Relaxed crystal structures

BaSrCaMoO6 (F-43m), relaxed in r2SCAN+rVV10:
{"group": "F-43m", "cell": {"a": 8.293}, "sites": [["Ba", "4a", 0, 0, 0], ["Sr", "4b", 0.5, 0.5, 0.5], ["Ca", "4c", 0.25, 0.25, 0.25], ["Mo", "4d", 0.75, 0.75, 0.75], ["O", "24g", 0.5196, 0.25, 0.25]]}

Sr2AlSbO6 (Fm-3m), relaxed in r2SCAN+rVV10:
{"group": "Fm-3m", "cell": {"a": 7.754}, "sites": [["Sr", "8c", 0.25, 0.25, 0.25], ["Al", "4a", 0, 0, 0], ["Sb", "4b", 0.5, 0.5, 0.5], ["O", "24e", 0.246, 0, 0]]}

BaSrZnWO6 (F-43m), relaxed in r2SCAN+rVV10:
{"group": "F-43m", "cell": {"a": 8.016}, "sites": [["Ba", "4a", 0, 0, 0], ["Sr", "4b", 0.5, 0.5, 0.5], ["Zn", "4c", 0.25, 0.25, 0.25], ["W", "4d", 0.75, 0.75, 0.75], ["O", "24g", 0.5106, 0.25, 0.25]]}

Sr4Zr3TiO12 (P-1), relaxed in r2SCAN+rVV10:
{"group": "P-1", "cell": {"a": 5.724, "b": 5.725, "c": 8.117, "alpha": 89.91, "beta": 89.96, "gamma": 89.93}, "sites": [["Sr", "2i", 0.002, 0.4805, 0.7415], ["Sr", "2i", 0.4974, 0.9781, 0.7421], ["Zr", "1a", 0, 0, 0], ["Zr", "1b", 0, 0, 0.5], ["Zr", "1e", 0.5, 0.5, 0], ["Ti", "1h", 0.5, 0.5, 0.5], ["O", "2i", 0.0646, 0.9846, 0.2511], ["O", "2i", 0.2017, 0.7011, 0.9658], ["O", "2i", 0.2418, 0.7263, 0.5315], ["O", "2i", 0.2736, 0.241, 0.5289], ["O", "2i", 0.299, 0.2016, 0.9693], ["O", "2i", 0.4417, 0.4922, 0.2592]]}

SrCaTbBiO6 (P-1), relaxed in r2SCAN+rVV10:
{"group": "P-1", "cell": {"a": 5.778, "b": 5.968, "c": 8.302, "alpha": 90, "beta": 89.85, "gamma": 89.83}, "sites": [["Sr", "2i", 0.0108, 0.5517, 0.249], ["Ca", "2i", 0.4855, 0.0499, 0.2501], ["Tb", "1a", 0, 0, 0], ["Tb", "1h", 0.5, 0.5, 0.5], ["Bi", "1b", 0, 0, 0.5], ["Bi", "1e", 0.5, 0.5, 0], ["O", "2i", 0.1191, 0.031, 0.74], ["O", "2i", 0.1883, 0.29, 0.446], ["O", "2i", 0.2046, 0.3087, 0.0461], ["O", "2i", 0.2949, 0.8107, 0.4372], ["O", "2i", 0.3176, 0.7955, 0.0642], ["O", "2i", 0.4039, 0.56, 0.7595]]}

SrHf(BO3)2 (R-3), relaxed in r2SCAN+rVV10:
{"group": "R-3", "cell": {"a": 5.024, "c": 16.443}, "sites": [["Sr", "3a", 0, 0, 0], ["Hf", "3b", 0, 0, 0.5], ["B", "6c", 0, 0, 0.24], ["O", "18f", 0.0359, 0.4269, 0.9079]]}

SrCaTbBiO6 (P21), relaxed in r2SCAN+rVV10:
{"group": "P2_1", "cell": {"a": 5.773, "b": 5.97, "c": 8.293, "beta": 89.89}, "sites": [["Sr", "2a", 0.7656, 0.545, 0], ["Ca", "2a", 0.7397, 0.4417, 0.5013], ["Tb", "2a", 0.7484, -0.0064, 0.7452], ["Bi", "2a", 0.7532, -0.005, 0.2561], ["O", "2a", 0.8722, 0.0526, 0.492], ["O", "2a", 0.655, 0.962, 0.0112], ["O", "2a", 0.9394, 0.286, 0.197], ["O", "2a", 0.5678, 0.7014, 0.3161], ["O", "2a", 0.9534, 0.3025, 0.7962], ["O", "2a", 0.5428, 0.6839, 0.6864]]}
